Relaxed surfaces of SnTi5 (P21/m)

Miller indices refer to the conventional cell with roughly a = 5.9 Å, b = 4.7 Å, c = 8.8 Å, beta = 120.0°. A slab's termination, or an adsorbate's site, needn't be the most stable one. Unless it was free, the lattice is the bulk crystal's, which may come from another functional.

A (100) slab (6 Sn and 30 Ti atoms), relaxed in r2SCAN:
36
Lattice="4.7628 0 0 0 8.996 0 0 0 28.0032" pbc="T T F"
Sn 1.191 7.572 7.205
Ti 1.191 4.568 7.504
Ti 1.191 1.561 7.615
Ti 3.572 0.083 8.074
Ti 3.572 6.24 8.147
Ti 3.572 3.199 8.183
Ti 1.191 3.061 9.889
Ti 1.191 8.942 9.853
Ti 1.191 5.959 9.968
Ti 3.572 1.637 10.5
Ti 3.572 4.571 10.59
Sn 3.572 7.56 10.661
Sn 1.191 1.382 12.332
Ti 1.191 4.39 12.439
Ti 1.191 7.309 12.472
Ti 3.572 2.992 13.047
Ti 3.572 5.929 13.132
Ti 3.572 8.986 13.125
Ti 1.191 2.686 14.878
Ti 1.191 5.744 14.875
Ti 1.191 8.679 14.955
Ti 3.572 4.362 15.531
Ti 3.572 7.284 15.567
Sn 3.572 1.294 15.671
Sn 1.191 4.112 17.342
Ti 1.191 7.102 17.417
Ti 1.191 1.039 17.503
Ti 3.572 5.712 18.033
Ti 3.572 8.613 18.118
Ti 3.572 2.73 18.15
Ti 1.191 8.477 19.824
Ti 1.191 2.593 19.927
Ti 1.191 5.433 19.856
Ti 3.572 1.116 20.394
Ti 3.572 7.104 20.496
Sn 3.572 4.1 20.796
